Relaxed surfaces of Ba3Sr3Bi2N2 (P63/mmc)

Miller indices refer to the conventional cell with roughly a = 7.6 Å, c = 12.8 Å. A slab's termination, or an adsorbate's site, needn't be the most stable one. Unless it was free, the lattice is the bulk crystal's, which may come from another functional.

A (10-10) slab (12 Ba, 8 Bi, 8 N and 12 Sr atoms), relaxed in r2SCAN+rVV10:
40
Lattice="7.4959 0 0 0 12.6317 0 0 0 28.7832" pbc="T T F"
Sr 3.748 5.897 8.196
Bi 0 6.488 8.23
Ba 2.007 9.399 9.068
Ba 5.489 9.399 9.068
N 3.748 7.689 9.899
Ba 0 3.356 9.976
Bi 3.748 3.202 10.243
N 3.748 11.035 10.287
Sr 2.017 0.107 11.134
Sr 5.479 0.107 11.134
Sr 1.844 6.376 11.263
Sr 5.652 6.376 11.263
N 0 1.39 12.084
Bi 0 9.554 12.182
Ba 3.748 9.57 12.249
N 0 4.89 12.275
Ba 1.759 3.15 13.223
Ba 5.737 3.15 13.223
Sr 0 12.543 14.245
Bi 3.748 0.01 14.348
Bi 3.748 6.326 14.436
Sr 0 6.228 14.538
Ba 1.759 9.466 15.56
Ba 5.737 9.466 15.56
Ba 3.748 3.254 16.534
N 0 11.206 16.508
Bi 0 3.238 16.602
N 0 7.706 16.699
Sr 1.844 0.06 17.521
Sr 5.652 0.06 17.521
Sr 2.017 6.423 17.649
Sr 5.479 6.423 17.649
N 3.748 4.719 18.496
Bi 3.748 9.518 18.54
Ba 0 9.672 18.807
N 3.748 1.373 18.885
Ba 2.007 3.083 19.715
Ba 5.489 3.083 19.715
Bi 0 0.172 20.554
Sr 3.748 12.213 20.588

A (10-10) slab (12 Ba, 8 Bi, 8 N and 12 Sr atoms), relaxed in r2SCAN+rVV10 with the first 12 atoms held:
40
Lattice="7.4959 0 0 0 12.6317 0 0 0 27.654" pbc="T T F"
Ba 3.748 9.474 12.133
N 0 1.443 12.228
N 0 4.873 12.228
Bi 0 9.474 12.228
Ba 1.792 3.158 13.262
Ba 5.704 3.158 13.262
Sr 0 0 14.392
Bi 3.748 0 14.392
Sr 0 6.316 14.392
Bi 3.748 6.316 14.392
Ba 1.792 9.474 15.521
Ba 5.704 9.474 15.521
Sr 3.748 0.342 8.186
Sr 3.748 5.974 8.186
Bi 0 6.431 8.198
Bi 0 12.517 8.198
Ba 1.892 9.474 8.944
Ba 5.604 9.474 8.944
Ba 0 3.158 9.818
N 3.748 7.707 9.981
N 3.748 11.241 9.981
Bi 3.748 3.158 10.235
Sr 1.821 0.007 11.15
Sr 5.675 0.007 11.15
Sr 1.821 6.309 11.15
Sr 5.675 6.309 11.15
Ba 3.748 3.158 16.443
Bi 0 3.158 16.701
N 0 7.737 16.734
N 0 11.21 16.734
Sr 2.024 6.407 17.579
Sr 5.472 6.407 17.579
Sr 2.024 12.541 17.579
Sr 5.472 12.541 17.579
Bi 3.748 9.474 18.528
N 3.748 1.583 18.558
N 3.748 4.733 18.558
Ba 0 9.474 18.684
Ba 2.093 3.158 19.599
Ba 5.403 3.158 19.599

A (11-20) slab (18 Ba, 12 Bi, 12 N and 18 Sr atoms), relaxed in r2SCAN+rVV10:
60
Lattice="12.6317 0 0 0 12.9832 0 0 0 27.0438" pbc="T T F"
Ba 9.53 1.171 8.12
Ba 3.214 11.812 8.12
Sr 5.859 3.472 8.375
Sr 12.175 9.511 8.375
N 7.611 2.201 9.448
N 1.296 10.782 9.448
Ba 9.603 4.341 9.754
Ba 3.288 8.642 9.754
Bi 3.253 1.958 9.861
N 11.011 2.076 9.931
N 4.696 10.908 9.931
Bi 9.569 11.025 9.861
Sr 0.05 0.084 9.972
Bi 6.365 6.349 9.98
Bi 0.049 6.635 9.98
Sr 6.366 12.9 9.972
Sr 0.1 3.377 11.479
Sr 6.416 9.606 11.479
Ba 9.58 1.164 11.713
Ba 3.208 5.306 11.659
Ba 9.523 7.677 11.659
Ba 3.265 11.819 11.713
Sr 6.394 3.235 11.764
Sr 0.078 9.748 11.764
Bi 0.027 0.006 13.522
Ba 3.127 2.247 13.522
N 1.451 4.277 13.522
N 4.928 4.25 13.522
Bi 9.513 4.376 13.522
Sr 0.039 6.49 13.522
Sr 6.355 6.493 13.522
Bi 3.197 8.608 13.522
N 7.767 8.706 13.522
N 11.244 8.733 13.522
Ba 9.443 10.736 13.522
Bi 6.343 12.977 13.522
Ba 9.58 1.164 15.331
Sr 6.394 3.235 15.28
Sr 0.078 9.748 15.28
Ba 3.265 11.819 15.331
Ba 3.208 5.306 15.385
Ba 9.523 7.677 15.385
Sr 0.1 3.377 15.565
Sr 6.416 9.606 15.565
Sr 0.05 0.084 17.072
N 11.011 2.076 17.113
Bi 6.365 6.349 17.064
Bi 0.049 6.635 17.064
N 4.696 10.908 17.113
Sr 6.366 12.9 17.072
Bi 3.253 1.958 17.183
Bi 9.569 11.025 17.183
Ba 9.603 4.341 17.29
Ba 3.288 8.642 17.29
N 7.611 2.201 17.595
N 1.296 10.782 17.595
Sr 5.859 3.472 18.668
Sr 12.175 9.511 18.668
Ba 9.53 1.171 18.924
Ba 3.214 11.812 18.924

A (10-12) slab (18 Ba, 12 Bi, 12 N and 18 Sr atoms), relaxed in r2SCAN+rVV10 with the first 26 atoms held:
60
Lattice="7.4959 0 0 0 18.1142 0 0 0 29.3805" pbc="T T F"
N 3.748 13.757 12.147
Sr 1.874 6.482 12.427
Sr 5.622 6.482 12.427
Sr 1.874 15.539 12.427
Sr 5.622 15.539 12.427
N 0 17.321 12.707
Ba 1.792 1.144 13.214
Ba 5.704 1.144 13.214
Bi 3.748 9.46 13.936
Ba 0 9.392 14.002
N 0 6.713 14.216
Sr 0 4.156 14.69
Bi 3.748 4.156 14.69
Bi 0 13.213 14.69
Sr 3.748 13.213 14.69
N 0 1.598 15.165
Ba 0 17.034 15.379
Bi 3.748 16.966 15.445
Ba 1.792 7.167 16.166
Ba 5.704 7.167 16.166
N 0 9.105 16.674
Sr 1.874 1.829 16.954
Sr 5.622 1.829 16.954
Sr 1.874 10.886 16.954
Sr 5.622 10.886 16.954
N 3.748 12.668 17.234
Sr 3.74 1.724 7.678
N 3.754 3.875 8.343
Sr 6.254 11.245 8.472
Ba 1.963 5.597 8.745
Ba 5.568 5.576 8.751
Ba 3.799 14.086 9.395
Bi 7.489 14.258 9.637
N 4.266 11.381 9.742
Bi 0.037 8.636 10.176
Sr 3.782 8.91 10.236
Sr 7.489 17.718 10.223
Bi 3.753 17.813 10.283
N 3.77 6.276 10.518
Ba 3.754 3.475 10.921
Bi 0.009 3.575 11.076
Ba 2.065 11.851 11.41
Ba 5.616 11.911 11.851
Ba 5.616 14.515 17.529
Ba 2.065 14.575 17.97
Bi 0.009 4.737 18.305
Ba 3.754 4.837 18.459
N 3.77 2.035 18.862
Bi 3.753 8.613 19.097
Sr 3.782 17.516 19.145
Sr 7.489 8.708 19.158
Bi 0.037 17.79 19.205
N 4.266 15.044 19.638
Bi 7.489 12.168 19.743
Ba 3.799 12.34 19.985
Ba 1.963 2.715 20.635
Ba 5.568 2.735 20.629
Sr 6.254 15.18 20.909
N 3.754 4.437 21.038
Sr 3.74 6.587 21.702

A (21-30) slab (30 Ba, 20 Bi, 20 N and 30 Sr atoms), relaxed in r2SCAN+rVV10 with the first 48 atoms held:
100
Lattice="12.6317 0 0 0 19.8322 0 0 0 30.0412" pbc="T T F"
Sr 0 0.708 12.327
Sr 6.316 0.708 12.327
Sr 0 10.624 12.327
Sr 6.316 10.624 12.327
N 1.443 18.416 12.736
N 4.873 18.416 12.736
Bi 9.474 18.416 12.736
Ba 9.474 8.561 12.807
Ba 3.158 16.383 13.127
Ba 3.158 6.344 13.234
Sr 0 4.25 13.554
Sr 6.316 4.25 13.554
Bi 0 14.166 13.554
Bi 6.316 14.166 13.554
Ba 9.474 2.156 13.873
Ba 9.474 11.948 13.98
Ba 3.158 19.77 14.3
Bi 3.158 9.916 14.371
N 7.759 9.916 14.371
N 11.188 9.916 14.371
Sr 0 7.791 14.78
Sr 6.316 7.791 14.78
Sr 0 17.707 14.78
Sr 6.316 17.707 14.78
N 1.443 5.666 15.189
N 4.873 5.666 15.189
Bi 9.474 5.666 15.189
Ba 9.474 15.644 15.261
Ba 3.158 3.634 15.58
Ba 3.158 13.427 15.688
Bi 0 1.417 16.007
Bi 6.316 1.417 16.007
Sr 0 11.333 16.007
Sr 6.316 11.333 16.007
Ba 9.474 9.239 16.327
Ba 9.474 19.031 16.434
Ba 3.158 7.021 16.754
Bi 3.158 16.999 16.825
N 7.759 16.999 16.825
N 11.188 16.999 16.825
Sr 0 4.958 17.234
Sr 6.316 4.958 17.234
Sr 0 14.874 17.234
Sr 6.316 14.874 17.234
N 1.443 12.749 17.643
N 4.873 12.749 17.643
Bi 9.474 12.749 17.643
Ba 9.474 2.895 17.714
Ba 9.468 14.228 8.138
Ba 3.104 12.029 8.474
Sr 12.143 9.689 9.115
Ba 9.431 17.399 9.245
Bi 3.125 15.462 9.666
N 7.854 15.47 9.658
N 11.035 15.537 9.652
N 1.197 11.225 9.936
Sr 6.3 13.347 9.974
Sr 12.621 13.492 10.014
Bi 9.54 11.496 10.329
N 4.618 11.489 10.406
Ba 9.495 1.659 10.459
Ba 3.365 9.143 10.638
Ba 3.156 19.1 10.829
Sr 0.099 16.749 11.141
Sr 6.159 16.686 11.109
Bi 0.017 7.249 11.303
Ba 9.415 4.93 11.486
Bi 6.346 7.16 11.45
Ba 9.452 14.841 11.66
N 7.9 2.693 12.005
N 11.065 2.688 12.027
Ba 3.186 12.686 12.013
Bi 3.153 2.658 12.139
Ba 3.133 10.585 17.987
Ba 3.13 0.598 18.191
Bi 0 8.653 18.292
Sr 0.028 18.347 18.293
Sr 6.271 18.323 18.296
Bi 6.341 8.542 18.472
Ba 9.708 6.453 18.935
Ba 9.474 16.179 19.024
N 10.971 4.119 19.245
Bi 3.264 4.003 19.279
Ba 3.14 14.095 19.256
Sr 6.619 12.139 19.44
Sr 12.309 12.057 19.408
Sr 6.288 2.083 19.522
Sr 0.037 2.226 19.552
N 7.548 4.36 19.628
Bi 9.458 0.13 20.141
N 1.366 0.047 20.381
N 4.952 19.804 20.391
Sr 5.848 5.858 20.498
Bi 6.197 15.612 20.624
Bi 0.113 15.656 20.621
Ba 3.168 17.597 20.553
Ba 9.454 3.652 21.185
Ba 3.186 1.31 21.706
Sr 6.695 18.732 21.746
Sr 12.255 18.78 21.718
